Relaxed structures: Fm-3m Al(110) on Fm-3m LaH2(110)

4 cells of Al(110) on 2 of LaH2(110), with [1-11] along [1-1-2]; the film is strained by +0.4% and +0.4% in the plane and −0.1% along its normal. The learned potential PET-MAD placed the film on the substrate, for up to three pairs of terminations. DFT then relaxed up to 6 Å on each side of the interface, with the rest of the substrate held and the rest of the film rigid, and the same atoms of each slab alone.

The interface (Al36H24La12), relaxed in r2SCAN+rVV10:
72
Lattice="3.9957 5.6508 0 -3.9957 5.6508 0 0 0 38.4" pbc="T T F"
H 0.001 1.511 7.66
H -0.003 4.144 7.663
H 0.001 7.161 7.66
H -0.003 9.795 7.663
La -1.995 2.832 7.895
La 2.001 2.832 7.895
La -0.003 5.653 9.634
La 3.992 5.653 9.634
H -2.003 4.267 9.683
H 1.993 4.267 9.683
H -2.006 7.042 9.685
H 1.989 7.042 9.685
H -0.003 1.398 11.681
La -1.998 2.827 11.676
La 1.998 2.827 11.676
H -0.005 4.256 11.682
H -0.003 7.049 11.681
H -0.005 9.907 11.682
La 0 0.003 13.659
H -1.998 4.234 13.67
H 1.998 4.233 13.67
La 0 5.654 13.659
H -1.998 7.074 13.671
H 1.998 7.074 13.671
La -1.997 2.829 15.649
La 1.999 2.829 15.649
H 0.002 1.461 15.655
H 0.002 4.198 15.655
H 0.001 7.111 15.656
H 0.001 9.849 15.656
La 0.004 0.005 17.564
La 0.004 5.654 17.564
H -1.994 4.31 17.682
H 2.002 4.31 17.683
H -1.994 7.005 17.687
H 2.001 7.004 17.686
Al -1.993 4.219 19.622
Al 2.003 4.219 19.622
Al -1.993 7.107 19.618
Al 2.003 7.107 19.618
Al 0.005 2.839 20.836
Al 0.005 8.49 20.837
Al 0.005 0.015 20.916
Al 0.005 5.665 20.916
Al -1.992 4.251 22.384
Al 2.003 4.251 22.384
Al -1.992 7.081 22.383
Al 2.003 7.081 22.383
Al 0.006 0.016 23.768
Al 0.006 2.841 23.756
Al 0.006 5.666 23.768
Al 0.006 8.492 23.756
Al -1.992 4.254 25.228
Al 2.003 4.254 25.228
Al -1.992 7.079 25.228
Al 2.004 7.079 25.228
Al 0.004 0.012 26.662
Al 0.004 2.838 26.662
Al 0.004 5.663 26.662
Al 0.004 8.489 26.662
Al -1.993 4.248 28.028
Al 2.003 4.248 28.028
Al -1.993 7.074 28.028
Al 2.003 7.074 28.028
Al 0.005 2.829 29.495
Al -3.991 5.654 29.495
Al 0.005 5.654 29.495
Al 0.005 8.479 29.495
Al -1.993 4.239 30.801
Al 2.003 4.239 30.801
Al -1.993 7.065 30.801
Al 2.003 7.065 30.801

The strained slab of Fm-3m Al(110) alone (Al36), relaxed in r2SCAN+rVV10:
36
Lattice="3.9957 5.6508 0 -3.9957 5.6508 0 0 0 25.6" pbc="T T F"
Al -1.983 4.263 7.161
Al 2.013 4.263 7.161
Al -1.983 7.089 7.161
Al 2.013 7.089 7.161
Al 0.015 0.025 8.506
Al 0.015 2.851 8.506
Al 0.015 5.676 8.506
Al 0.015 8.502 8.506
Al -1.983 4.264 9.94
Al 2.013 4.264 9.94
Al -1.983 7.09 9.94
Al 2.013 7.09 9.94
Al 0.015 0.027 11.334
Al 0.015 2.852 11.334
Al 0.015 5.677 11.334
Al 0.015 8.503 11.334
Al -1.983 4.266 12.794
Al 2.013 4.266 12.794
Al -1.983 7.092 12.794
Al 2.013 7.092 12.794
Al 0.013 0.025 14.228
Al 0.014 2.85 14.228
Al 0.014 5.676 14.228
Al 0.013 8.501 14.228
Al -1.983 4.261 15.594
Al 2.013 4.261 15.594
Al -1.983 7.087 15.594
Al 2.013 7.086 15.594
Al 0.014 2.841 17.061
Al -3.981 5.667 17.061
Al 0.014 5.667 17.061
Al 0.014 8.492 17.061
Al -1.983 4.252 18.367
Al 2.012 4.252 18.367
Al -1.983 7.077 18.367
Al 2.012 7.077 18.367
